Relaxed structures from a DFT study of the reaction Si-H* + HfCl4 → Si-HfCl3* + HCl (ligand exchange on a hydrogen-ended surface) on Si(110), with one H on each top Si atom

They can include metastable forms and reference structures, such as a clean host or a free molecule. Learned potentials proposed many of the starting structures, and made any amorphous part.

A slab (H24Si60), relaxed in r2SCAN+rVV10 with the first 24 atoms held:
84
Lattice="11.531 0 0 0 10.8715 0 0 0 27.5" pbc="T T F"
H 0 0.874 6
H 3.844 0.874 6
H 7.687 0.874 6
H 1.922 3.203 6
H 5.766 3.203 6
H 9.609 3.203 6
H 0 6.309 6
H 3.844 6.309 6
H 7.687 6.309 6
H 1.922 8.639 6
H 5.766 8.639 6
H 9.609 8.639 6
Si 0 0 7.214
Si 3.844 0 7.214
Si 7.687 0 7.214
Si 1.922 4.077 7.214
Si 5.766 4.077 7.214
Si 9.609 4.077 7.214
Si 0 5.436 7.214
Si 3.844 5.436 7.214
Si 7.687 5.436 7.214
Si 1.922 9.513 7.214
Si 5.766 9.513 7.214
Si 9.609 9.513 7.214
Si 0 1.359 9.128
Si 3.844 1.359 9.128
Si 7.687 1.359 9.128
Si 1.922 2.718 9.128
Si 5.765 2.718 9.128
Si 9.609 2.718 9.128
Si 0 6.795 9.128
Si 3.844 6.795 9.128
Si 7.687 6.795 9.128
Si 1.922 8.154 9.128
Si 5.765 8.153 9.128
Si 9.609 8.154 9.128
Si 0 0 11.047
Si 3.844 0 11.047
Si 7.687 0 11.047
Si 1.922 4.077 11.047
Si 5.765 4.077 11.047
Si 9.609 4.077 11.047
Si 0 5.436 11.047
Si 3.843 5.436 11.047
Si 7.687 5.436 11.047
Si 1.922 9.513 11.047
Si 5.765 9.513 11.047
Si 9.609 9.513 11.047
Si 0 1.359 12.967
Si 3.844 1.359 12.967
Si 7.687 1.359 12.967
Si 1.922 2.718 12.967
Si 5.765 2.718 12.967
Si 9.609 2.718 12.967
Si 0 6.795 12.967
Si 3.843 6.795 12.967
Si 7.687 6.795 12.967
Si 1.921 8.154 12.967
Si 5.765 8.154 12.967
Si 9.609 8.154 12.967
Si 1.922 4.085 14.877
Si 5.765 4.085 14.877
Si 9.609 4.085 14.878
Si 0 5.427 14.878
Si 3.843 5.427 14.877
Si 7.687 5.427 14.878
Si 1.922 9.521 14.878
Si 5.766 9.521 14.878
Si 9.609 9.521 14.877
Si 0 10.864 14.878
Si 3.844 10.863 14.878
Si 7.687 10.864 14.878
H 0 0.866 16.091
H 3.843 0.866 16.09
H 7.688 0.866 16.091
H 1.922 3.211 16.09
H 5.765 3.211 16.09
H 9.609 3.211 16.091
H 0 6.301 16.091
H 3.843 6.301 16.09
H 7.687 6.301 16.091
H 1.921 8.648 16.091
H 5.766 8.647 16.09
H 9.609 8.648 16.091

A slab (Cl4H24HfSi60), relaxed in r2SCAN+rVV10 with the first 24 atoms held:
89
Lattice="11.531 0 0 0 10.8715 0 0 0 27.5" pbc="T T F"
H 0 0.874 6
H 3.844 0.874 6
H 7.687 0.874 6
H 1.922 3.203 6
H 5.766 3.203 6
H 9.609 3.203 6
H 0 6.309 6
H 3.844 6.309 6
H 7.687 6.309 6
H 1.922 8.639 6
H 5.766 8.639 6
H 9.609 8.639 6
Si 0 0 7.214
Si 3.844 0 7.214
Si 7.687 0 7.214
Si 1.922 4.077 7.214
Si 5.766 4.077 7.214
Si 9.609 4.077 7.214
Si 0 5.436 7.214
Si 3.844 5.436 7.214
Si 7.687 5.436 7.214
Si 1.922 9.513 7.214
Si 5.766 9.513 7.214
Si 9.609 9.513 7.214
Si 0 1.36 9.127
Si 3.843 1.36 9.127
Si 7.687 1.359 9.13
Si 1.922 2.718 9.128
Si 5.766 2.718 9.128
Si 9.608 2.718 9.128
Si -0.001 6.795 9.129
Si 3.844 6.795 9.129
Si 7.687 6.795 9.128
Si 1.922 8.153 9.128
Si 5.765 8.153 9.128
Si 9.609 8.153 9.127
Si 0 0.001 11.046
Si 3.843 0.001 11.045
Si 1.921 4.078 11.046
Si 5.767 4.075 11.048
Si 9.607 4.075 11.048
Si 3.844 5.434 11.048
Si 7.687 5.437 11.049
Si 11.529 5.434 11.047
Si 1.921 9.513 11.047
Si 5.764 9.514 11.045
Si 9.609 9.514 11.045
Si 7.687 0 11.052
Si 0 1.361 12.964
Si 3.842 1.361 12.963
Si 7.687 1.354 12.978
Si 1.921 2.72 12.966
Si 5.766 2.717 12.97
Si 9.607 2.717 12.97
Si 0 6.793 12.967
Si 3.842 6.793 12.967
Si 7.686 6.798 12.968
Si 1.921 8.153 12.966
Si 5.762 8.155 12.964
Si 9.611 8.154 12.962
Si 1.921 4.085 14.879
Si 5.766 4.088 14.878
Si 9.607 4.088 14.878
Si -0.001 5.428 14.879
Si 3.843 5.428 14.879
Si 7.686 5.433 14.879
Si 1.921 9.521 14.874
Si 5.751 9.515 14.879
Si 9.622 9.514 14.878
Si 7.687 10.838 14.883
Si 0.003 10.868 14.874
Si 3.838 10.869 14.874
H 7.688 0.842 16.102
H 0.008 0.873 16.085
H 3.83 0.874 16.083
H 1.921 3.209 16.091
H 5.77 3.211 16.089
H 9.603 3.211 16.088
H -0.001 6.303 16.091
H 3.842 6.303 16.092
H 7.686 6.309 16.092
H 5.729 8.627 16.08
H 9.644 8.625 16.078
H 1.921 8.651 16.09
Cl 7.701 8.998 18.438
Cl 5.759 1.384 18.527
Cl 9.583 1.417 18.541
Hf 7.678 0.3 19.2
Cl 7.668 0.231 21.497

A slab (Cl4H24HfSi60), relaxed in r2SCAN+rVV10 with the first 24 atoms held:
89
Lattice="11.531 0 0 0 10.8715 0 0 0 27.5" pbc="T T F"
H 0 0.874 6
H 3.844 0.874 6
H 7.687 0.874 6
H 1.922 3.203 6
H 5.766 3.203 6
H 9.609 3.203 6
H 0 6.309 6
H 3.844 6.309 6
H 7.687 6.309 6
H 1.922 8.639 6
H 5.766 8.639 6
H 9.609 8.639 6
Si 0 0 7.214
Si 3.844 0 7.214
Si 7.687 0 7.214
Si 1.922 4.077 7.214
Si 5.766 4.077 7.214
Si 9.609 4.077 7.214
Si 0 5.436 7.214
Si 3.844 5.436 7.214
Si 7.687 5.436 7.214
Si 1.922 9.513 7.214
Si 5.766 9.513 7.214
Si 9.609 9.513 7.214
Si 0 1.36 9.129
Si 3.844 1.36 9.128
Si 7.688 1.36 9.129
Si 1.922 2.718 9.129
Si 5.766 2.718 9.128
Si 9.61 2.718 9.131
Si 0 6.794 9.128
Si 3.844 6.794 9.13
Si 7.688 6.794 9.127
Si 1.922 8.154 9.129
Si 5.766 8.153 9.128
Si 9.61 8.153 9.128
Si 0 0.003 11.05
Si 3.845 0.002 11.047
Si 1.922 4.074 11.05
Si 5.767 4.074 11.049
Si 0 5.433 11.045
Si 3.844 5.433 11.049
Si 7.689 5.434 11.044
Si 1.923 9.516 11.046
Si 5.767 9.516 11.044
Si 9.61 9.515 11.045
Si 7.69 0.003 11.05
Si 9.61 4.073 11.054
Si 3.845 1.358 12.968
Si 7.693 1.355 12.978
Si 11.529 1.354 12.977
Si 1.921 2.715 12.972
Si 5.769 2.714 12.97
Si 9.611 2.725 12.986
Si 0.004 6.796 12.959
Si 3.846 6.796 12.967
Si 7.686 6.796 12.959
Si 1.924 8.157 12.964
Si 5.766 8.157 12.961
Si 9.611 8.151 12.961
Si 1.924 4.088 14.878
Si 5.767 4.086 14.877
Si 9.612 4.106 14.897
Si 0.011 5.441 14.875
Si 3.847 5.43 14.879
Si 7.68 5.439 14.874
Si 1.928 9.515 14.881
Si 5.762 9.514 14.878
Si 9.61 9.513 14.876
Si 0.004 10.855 14.892
Si 3.846 10.863 14.878
Si 7.686 10.854 14.893
H 3.847 0.864 16.093
H 7.695 0.868 16.096
H 11.529 0.873 16.092
H 1.92 3.221 16.096
H 5.772 3.217 16.093
H 9.612 3.236 16.113
H 0.042 6.337 16.071
H 3.851 6.303 16.093
H 7.649 6.333 16.071
H 1.943 8.63 16.085
H 5.743 8.622 16.076
H 9.609 8.601 16.071
Cl 9.613 6.158 18.413
Cl 7.642 9.418 18.453
Cl 11.477 9.485 18.46
Hf 9.578 8.353 19.115
Cl 9.577 8.326 21.412

A slab (Cl4H24HfSi60), relaxed in r2SCAN+rVV10 with the first 24 atoms held:
89
Lattice="11.531 0 0 0 10.8715 0 0 0 27.5" pbc="T T F"
H 0 0.874 6
H 3.844 0.874 6
H 7.687 0.874 6
H 1.922 3.203 6
H 5.766 3.203 6
H 9.609 3.203 6
H 0 6.309 6
H 3.844 6.309 6
H 7.687 6.309 6
H 1.922 8.639 6
H 5.766 8.639 6
H 9.609 8.639 6
Si 0 0 7.214
Si 3.844 0 7.214
Si 7.687 0 7.214
Si 1.922 4.077 7.214
Si 5.766 4.077 7.214
Si 9.609 4.077 7.214
Si 0 5.436 7.214
Si 3.844 5.436 7.214
Si 7.687 5.436 7.214
Si 1.922 9.513 7.214
Si 5.766 9.513 7.214
Si 9.609 9.513 7.214
Si -0.001 1.358 9.129
Si 3.843 1.36 9.128
Si 7.687 1.36 9.126
Si 1.92 2.718 9.129
Si 5.766 2.718 9.128
Si 9.609 2.718 9.129
Si -0.001 6.795 9.129
Si 3.843 6.795 9.128
Si 7.688 6.794 9.129
Si 1.921 8.153 9.127
Si 5.765 8.153 9.128
Si 9.609 8.154 9.129
Si -0.001 -0.001 11.049
Si 3.843 0 11.046
Si 7.686 0 11.043
Si 1.919 4.076 11.048
Si 5.766 4.079 11.046
Si 9.61 4.075 11.049
Si 3.842 5.434 11.046
Si 7.689 5.436 11.049
Si 11.529 5.437 11.049
Si 1.921 9.512 11.044
Si 5.765 9.512 11.046
Si 9.608 9.513 11.049
Si 0 1.352 12.973
Si 3.843 1.361 12.964
Si 7.685 1.36 12.958
Si 1.919 2.716 12.968
Si 5.764 2.721 12.964
Si 9.61 2.714 12.969
Si 3.843 6.792 12.964
Si 7.689 6.796 12.97
Si 11.528 6.798 12.969
Si 1.923 8.151 12.96
Si 5.764 8.151 12.964
Si 9.607 8.161 12.975
Si 7.677 0 14.869
Si 1.92 4.086 14.878
Si 5.764 4.084 14.877
Si 9.609 4.082 14.88
Si 3.843 5.427 14.877
Si 7.687 5.425 14.88
Si 11.529 5.428 14.879
Si 1.93 9.513 14.87
Si 5.763 9.52 14.871
Si 9.601 9.531 14.889
Si 0.007 10.855 14.888
Si 3.844 10.864 14.871
H 0.03 0.864 16.096
H 3.845 0.866 16.085
H 7.652 0.889 16.069
H 1.92 3.212 16.091
H 5.764 3.209 16.089
H 9.61 3.205 16.092
H 3.842 6.302 16.089
H 7.688 6.298 16.094
H 11.529 6.303 16.092
H 1.951 8.63 16.074
H 5.763 8.646 16.085
H 9.579 8.649 16.096
Cl 9.465 0.754 18.515
Cl 0.125 8.568 18.508
Hf 10.682 10.18 19.829
Cl 0.786 0.48 20.945
Cl 9.285 9.172 21.354

A slab (Cl4H24HfSi60), relaxed in r2SCAN+rVV10 with the first 24 atoms held:
89
Lattice="11.531 0 0 0 10.8715 0 0 0 27.5" pbc="T T F"
H 0 0.874 6
H 3.844 0.874 6
H 7.687 0.874 6
H 1.922 3.203 6
H 5.766 3.203 6
H 9.609 3.203 6
H 0 6.31 6
H 3.844 6.31 6
H 7.687 6.31 6
H 1.922 8.639 6
H 5.766 8.639 6
H 9.609 8.639 6
Si 0 0 7.214
Si 3.844 0 7.214
Si 7.687 0 7.214
Si 1.922 4.077 7.214
Si 5.766 4.077 7.214
Si 9.609 4.077 7.214
Si 0 5.436 7.214
Si 3.844 5.436 7.214
Si 7.687 5.436 7.214
Si 1.922 9.513 7.214
Si 5.766 9.513 7.214
Si 9.609 9.513 7.214
Si 0 1.359 9.128
Si 3.844 1.36 9.128
Si 7.688 1.359 9.128
Si 1.921 2.719 9.129
Si 5.766 2.718 9.129
Si 9.609 2.718 9.129
Si -0.001 6.795 9.129
Si 3.844 6.795 9.128
Si 7.688 6.795 9.129
Si 1.922 8.153 9.128
Si 5.766 8.153 9.128
Si 9.609 8.154 9.131
Si 0.001 -0.001 11.045
Si 3.844 0 11.047
Si 7.687 -0.001 11.045
Si 1.921 4.079 11.048
Si 5.766 4.079 11.048
Si 9.609 4.076 11.049
Si 3.843 5.435 11.047
Si 7.689 5.438 11.049
Si 11.529 5.438 11.049
Si 1.922 9.512 11.046
Si 5.765 9.512 11.046
Si 9.609 9.513 11.052
Si 0.002 1.358 12.963
Si 3.844 1.36 12.966
Si 7.684 1.358 12.963
Si 1.922 2.72 12.967
Si 5.765 2.72 12.967
Si 9.609 2.714 12.968
Si 3.843 6.792 12.967
Si 7.688 6.795 12.971
Si 11.529 6.795 12.971
Si 1.922 8.152 12.964
Si 5.764 8.152 12.964
Si 9.609 8.159 12.98
Si 0.014 -0.001 14.879
Si 7.673 -0.001 14.879
Si 1.922 4.085 14.88
Si 5.765 4.085 14.88
Si 9.609 4.079 14.88
Si 3.843 5.428 14.88
Si 7.689 5.424 14.878
Si 11.529 5.425 14.879
Si 1.926 9.516 14.874
Si 5.76 9.516 14.874
Si 9.609 9.547 14.884
Si 3.843 10.863 14.875
H 0.037 0.888 16.078
H 3.843 0.863 16.09
H 7.651 0.888 16.079
H 1.922 3.21 16.092
H 5.765 3.21 16.092
H 9.609 3.204 16.093
H 3.844 6.303 16.092
H 7.692 6.301 16.089
H 11.525 6.302 16.089
H 1.931 8.641 16.085
H 5.754 8.64 16.084
H 9.61 8.673 16.104
Cl 9.613 0.502 18.432
Cl 7.69 8.105 18.533
Cl 11.518 8.095 18.542
Hf 9.605 9.201 19.198
Cl 9.598 9.274 21.494

A slab (Cl3H23HfSi60), relaxed in r2SCAN+rVV10 with the first 24 atoms held:
87
Lattice="11.531 0 0 0 10.8715 0 0 0 27.5" pbc="T T F"
H 0 0.874 6
H 3.844 0.874 6
H 7.687 0.874 6
H 1.922 3.203 6
H 5.766 3.203 6
H 9.609 3.203 6
H 0 6.309 6
H 3.844 6.309 6
H 7.687 6.309 6
H 1.922 8.639 6
H 5.766 8.639 6
H 9.609 8.639 6
Si 0 0 7.214
Si 3.844 0 7.214
Si 7.687 0 7.214
Si 1.922 4.077 7.214
Si 5.766 4.077 7.214
Si 9.609 4.077 7.214
Si 0 5.436 7.214
Si 3.844 5.436 7.214
Si 7.687 5.436 7.214
Si 1.922 9.513 7.214
Si 5.766 9.513 7.214
Si 9.609 9.513 7.214
Si 0.002 1.359 9.13
Si 3.843 1.36 9.128
Si 7.684 1.359 9.13
Si 1.923 2.715 9.13
Si 5.764 2.716 9.13
Si 9.609 2.712 9.122
Si 0.001 6.799 9.122
Si 3.843 6.787 9.135
Si 7.686 6.799 9.121
Si 1.926 8.157 9.131
Si 5.76 8.157 9.131
Si 9.609 8.157 9.127
Si 9.609 4.063 11.041
Si 0.002 5.418 11.021
Si 7.685 5.419 11.021
Si 1.926 9.528 11.044
Si 5.76 9.528 11.044
Si 9.608 9.53 11.036
Si 0.002 0.012 11.058
Si 3.843 0.028 11.064
Si 7.684 0.013 11.058
Si 1.917 4.058 11.062
Si 5.769 4.059 11.062
Si 3.843 5.416 11.053
Si 7.689 6.811 12.902
Si 11.527 6.811 12.902
Si 1.926 8.159 12.949
Si 5.759 8.159 12.949
Si 9.608 8.159 12.933
Si 7.698 1.324 13.018
Si 11.518 1.324 13.017
Si 3.843 1.39 12.999
Si 1.894 2.726 13.013
Si 5.791 2.727 13.014
Si 9.608 2.704 12.965
Si 3.843 6.796 12.954
Si 7.716 5.477 14.82
Si 11.5 5.477 14.82
Si 1.908 4.141 14.916
Si 5.776 4.141 14.917
Si 9.608 4.095 14.86
Si 3.842 5.47 14.893
Si 1.925 9.505 14.871
Si 5.76 9.505 14.872
Si 7.745 10.758 14.903
Si 11.472 10.758 14.903
Si 3.843 10.857 14.878
Si 9.609 9.297 14.977
H 7.819 6.468 15.98
H 11.398 6.466 15.983
H 7.755 0.749 16.124
H 3.843 0.84 16.106
H 11.462 0.75 16.124
H 9.608 3.228 16.072
H 1.869 3.29 16.144
H 5.815 3.29 16.144
H 3.841 6.36 16.093
H 1.98 8.597 16.056
H 5.704 8.596 16.055
Hf 9.606 7.706 17.27
Cl 9.605 5.512 18.099
Cl 7.8 8.702 18.277
Cl 11.411 8.7 18.28

A slab (Cl3H23HfSi60), relaxed in r2SCAN+rVV10 with the first 24 atoms held:
87
Lattice="11.531 0 0 0 10.8715 0 0 0 27.5" pbc="T T F"
H 0 0.874 6
H 3.844 0.874 6
H 7.687 0.874 6
H 1.922 3.203 6
H 5.766 3.203 6
H 9.609 3.203 6
H 0 6.309 6
H 3.844 6.309 6
H 7.687 6.309 6
H 1.922 8.639 6
H 5.766 8.639 6
H 9.609 8.639 6
Si 0 0 7.214
Si 3.844 0 7.214
Si 7.687 0 7.214
Si 1.922 4.077 7.214
Si 5.766 4.077 7.214
Si 9.609 4.077 7.214
Si 0 5.436 7.214
Si 3.844 5.436 7.214
Si 7.687 5.436 7.214
Si 1.922 9.513 7.214
Si 5.766 9.513 7.214
Si 9.609 9.513 7.214
Si 3.843 1.36 9.127
Si 7.689 1.357 9.128
Si 11.529 1.357 9.128
Si 1.919 2.717 9.129
Si 5.767 2.717 9.129
Si 9.609 2.717 9.127
Si 3.843 6.797 9.126
Si 7.689 6.797 9.127
Si 11.529 6.797 9.127
Si 1.921 8.152 9.125
Si 5.765 8.152 9.125
Si 9.609 8.158 9.141
Si 1.919 4.084 11.044
Si 5.766 4.084 11.044
Si 9.609 4.079 11.044
Si 3.843 5.437 11.042
Si 7.69 5.442 11.047
Si 11.526 5.442 11.047
Si 1.921 9.509 11.043
Si 5.765 9.509 11.043
Si -0.001 10.866 11.045
Si 3.843 10.868 11.042
Si 7.687 10.866 11.045
Si 9.608 9.506 11.08
Si 7.681 1.367 12.95
Si 0.004 1.367 12.95
Si 3.842 1.362 12.955
Si 1.925 2.723 12.96
Si 5.76 2.723 12.96
Si 9.608 2.715 12.957
Si 0 6.79 12.978
Si 3.842 6.789 12.965
Si 7.685 6.79 12.978
Si 1.922 8.149 12.961
Si 5.762 8.149 12.961
Si 9.608 8.149 13.022
Si 0.001 0 14.857
Si 3.842 -0.001 14.863
Si 7.683 0.001 14.857
Si 1.926 4.077 14.879
Si 5.758 4.076 14.879
Si 9.608 4.066 14.875
Si 3.842 5.427 14.879
Si 7.685 5.407 14.876
Si 11.53 5.407 14.876
Si 1.923 9.524 14.86
Si 5.761 9.524 14.86
Si 9.607 9.502 14.965
H 0.057 0.886 16.061
H 3.842 0.867 16.08
H 7.628 0.887 16.06
H 1.93 3.197 16.088
H 5.755 3.197 16.088
H 9.607 3.184 16.082
H 3.843 6.303 16.091
H 7.692 6.28 16.087
H 11.523 6.281 16.087
H 1.935 8.648 16.07
H 5.751 8.649 16.07
Hf 9.61 9.229 17.619
Cl 7.721 8.139 18.346
Cl 11.505 8.148 18.343
Cl 9.603 0.516 18.432

A slab (Cl3H23HfSi60), relaxed in r2SCAN+rVV10 with the first 24 atoms held:
87
Lattice="11.531 0 0 0 10.8715 0 0 0 27.5" pbc="T T F"
H 0 0.874 6
H 3.844 0.874 6
H 7.687 0.874 6
H 1.922 3.203 6
H 5.766 3.203 6
H 9.609 3.203 6
H 0 6.309 6
H 3.844 6.309 6
H 7.687 6.309 6
H 1.922 8.639 6
H 5.766 8.639 6
H 9.609 8.639 6
Si 0 0 7.214
Si 3.844 0 7.214
Si 7.687 0 7.214
Si 1.922 4.077 7.214
Si 5.766 4.077 7.214
Si 9.609 4.077 7.214
Si 0 5.436 7.214
Si 3.844 5.436 7.214
Si 7.687 5.436 7.214
Si 1.922 9.513 7.214
Si 5.766 9.513 7.214
Si 9.609 9.513 7.214
Si 3.843 1.36 9.126
Si 7.689 1.358 9.128
Si 11.529 1.358 9.128
Si 1.92 2.716 9.128
Si 5.766 2.717 9.128
Si 9.609 2.718 9.13
Si 3.843 6.794 9.13
Si 7.688 6.797 9.123
Si 11.53 6.797 9.124
Si 1.921 8.154 9.128
Si 5.765 8.154 9.128
Si 9.609 8.156 9.138
Si 3.843 0.001 11.043
Si 7.691 0.004 11.05
Si 1.92 4.073 11.049
Si 5.766 4.073 11.049
Si 3.843 5.432 11.048
Si 7.687 5.433 11.035
Si 11.53 5.434 11.035
Si 1.919 9.518 11.044
Si 5.766 9.518 11.044
Si 11.526 0.004 11.05
Si 9.608 4.076 11.051
Si 9.608 9.511 11.068
Si 0.004 6.797 12.946
Si 7.681 6.796 12.946
Si 3.842 1.355 12.965
Si 7.697 1.355 12.975
Si 11.519 1.355 12.975
Si 1.917 2.709 12.968
Si 5.767 2.708 12.968
Si 9.608 2.736 12.988
Si 3.842 6.797 12.964
Si 9.608 8.145 12.995
Si 1.922 8.159 12.96
Si 5.762 8.159 12.961
Si 1.926 4.081 14.873
Si 5.758 4.081 14.872
Si 9.607 4.124 14.901
Si 0.02 5.441 14.854
Si 3.842 5.43 14.875
Si 7.663 5.441 14.854
Si 1.916 9.523 14.874
Si 5.769 9.523 14.874
Si 7.712 10.843 14.878
Si 11.503 10.843 14.879
Si 3.842 10.862 14.876
Si 9.608 9.426 14.98
H 0.082 6.362 16.033
H 7.6 6.362 16.032
H 3.842 0.865 16.088
H 7.706 0.862 16.078
H 11.51 0.862 16.078
H 1.913 3.22 16.094
H 5.77 3.218 16.094
H 9.607 3.257 16.118
H 3.843 6.298 16.092
H 1.93 8.633 16.075
H 5.757 8.634 16.076
Hf 9.61 8.57 17.556
Cl 9.602 6.34 18.154
Cl 11.483 9.545 18.459
Cl 7.748 9.561 18.466

A slab (Cl3H23HfSi60), relaxed in r2SCAN+rVV10 with the first 24 atoms held:
87
Lattice="11.531 0 0 0 10.8715 0 0 0 27.5" pbc="T T F"
H 0 0.874 6
H 3.844 0.874 6
H 7.687 0.874 6
H 1.922 3.203 6
H 5.766 3.203 6
H 9.609 3.203 6
H 0 6.31 6
H 3.844 6.31 6
H 7.687 6.31 6
H 1.922 8.639 6
H 5.766 8.639 6
H 9.609 8.639 6
Si 0 0 7.214
Si 3.844 0 7.214
Si 7.687 0 7.214
Si 1.922 4.077 7.214
Si 5.766 4.077 7.214
Si 9.609 4.077 7.214
Si 0 5.436 7.214
Si 3.844 5.436 7.214
Si 7.687 5.436 7.214
Si 1.922 9.513 7.214
Si 5.766 9.513 7.214
Si 9.609 9.513 7.214
Si 3.844 1.361 9.128
Si 7.689 1.357 9.128
Si 11.529 1.357 9.128
Si 1.92 2.718 9.129
Si 5.768 2.718 9.129
Si 9.609 2.718 9.127
Si 3.844 6.797 9.126
Si 7.689 6.798 9.128
Si 11.529 6.798 9.127
Si 1.921 8.153 9.125
Si 5.766 8.152 9.125
Si 9.609 8.158 9.142
Si 1.92 4.084 11.045
Si 5.767 4.084 11.044
Si 9.609 4.08 11.044
Si 3.844 5.438 11.043
Si 7.691 5.442 11.048
Si 11.527 5.442 11.048
Si 1.922 9.509 11.043
Si 5.765 9.509 11.043
Si 0 10.866 11.045
Si 3.844 10.868 11.042
Si 7.688 10.866 11.045
Si 9.609 9.506 11.082
Si 7.682 1.366 12.949
Si 0.005 1.366 12.95
Si 3.844 1.363 12.955
Si 1.926 2.723 12.96
Si 5.761 2.723 12.96
Si 9.609 2.714 12.957
Si 0.001 6.79 12.978
Si 3.844 6.79 12.966
Si 7.686 6.79 12.978
Si 1.923 8.149 12.962
Si 5.764 8.15 12.962
Si 9.609 8.15 13.025
Si 0.002 0.001 14.859
Si 3.844 0 14.863
Si 7.685 0.002 14.858
Si 1.928 4.076 14.88
Si 5.76 4.076 14.879
Si 9.609 4.065 14.874
Si 0 5.406 14.875
Si 3.844 5.426 14.88
Si 7.687 5.406 14.875
Si 1.925 9.525 14.861
Si 5.763 9.525 14.861
Si 9.609 9.504 14.969
H 0.059 0.889 16.061
H 3.843 0.869 16.079
H 7.628 0.891 16.059
H 1.931 3.197 16.089
H 5.756 3.197 16.088
H 9.609 3.183 16.082
H 3.844 6.302 16.092
H 7.694 6.278 16.086
H 11.523 6.279 16.086
H 1.938 8.65 16.07
H 5.751 8.651 16.071
Hf 9.612 9.21 17.623
Cl 7.723 8.117 18.345
Cl 11.51 8.13 18.343
Cl 9.603 0.496 18.435

A slab (Cl3H23HfSi60), relaxed in r2SCAN+rVV10 with the first 24 atoms held:
87
Lattice="11.531 0 0 0 10.8715 0 0 0 27.5" pbc="T T F"
H 0 0.874 6
H 3.844 0.874 6
H 7.687 0.874 6
H 1.922 3.203 6
H 5.766 3.203 6
H 9.609 3.203 6
H 0 6.309 6
H 3.844 6.309 6
H 7.687 6.309 6
H 1.922 8.639 6
H 5.766 8.639 6
H 9.609 8.639 6
Si 0 0 7.214
Si 3.844 0 7.214
Si 7.687 0 7.214
Si 1.922 4.077 7.214
Si 5.766 4.077 7.214
Si 9.609 4.077 7.214
Si 0 5.436 7.214
Si 3.844 5.436 7.214
Si 7.687 5.436 7.214
Si 1.922 9.513 7.214
Si 5.766 9.513 7.214
Si 9.609 9.513 7.214
Si 3.844 1.36 9.127
Si 7.689 1.357 9.128
Si 11.529 1.357 9.128
Si 1.919 2.718 9.129
Si 5.768 2.718 9.129
Si 9.609 2.717 9.127
Si 3.843 6.797 9.126
Si 7.689 6.797 9.127
Si 11.529 6.797 9.127
Si 1.921 8.153 9.125
Si 5.766 8.152 9.125
Si 9.609 8.158 9.142
Si 1.919 4.084 11.044
Si 5.767 4.084 11.044
Si 9.609 4.08 11.043
Si 3.843 5.438 11.043
Si 7.691 5.442 11.047
Si 11.527 5.442 11.048
Si 1.922 9.509 11.043
Si 5.765 9.509 11.043
Si 0 10.866 11.045
Si 3.843 10.868 11.043
Si 7.687 10.867 11.045
Si 9.609 9.506 11.081
Si 7.682 1.367 12.949
Si 0.005 1.366 12.95
Si 3.844 1.363 12.955
Si 1.925 2.723 12.96
Si 5.761 2.724 12.96
Si 9.609 2.715 12.957
Si 0.001 6.79 12.979
Si 3.843 6.79 12.965
Si 7.686 6.79 12.978
Si 1.923 8.149 12.961
Si 5.763 8.149 12.961
Si 9.609 8.149 13.023
Si 0.002 0.001 14.858
Si 3.843 -0.001 14.863
Si 7.684 0.001 14.857
Si 1.928 4.077 14.88
Si 5.759 4.076 14.879
Si 9.609 4.066 14.875
Si 0 5.407 14.876
Si 3.843 5.427 14.879
Si 7.687 5.407 14.876
Si 1.925 9.524 14.86
Si 5.762 9.524 14.86
Si 9.608 9.503 14.966
H 0.059 0.887 16.061
H 3.843 0.868 16.08
H 7.627 0.888 16.059
H 1.932 3.197 16.088
H 5.755 3.197 16.088
H 9.609 3.183 16.082
H 3.844 6.303 16.09
H 7.694 6.28 16.087
H 11.524 6.28 16.087
H 1.937 8.649 16.07
H 5.752 8.649 16.07
Hf 9.608 9.229 17.62
Cl 7.719 8.138 18.346
Cl 11.503 8.147 18.343
Cl 9.605 0.516 18.43
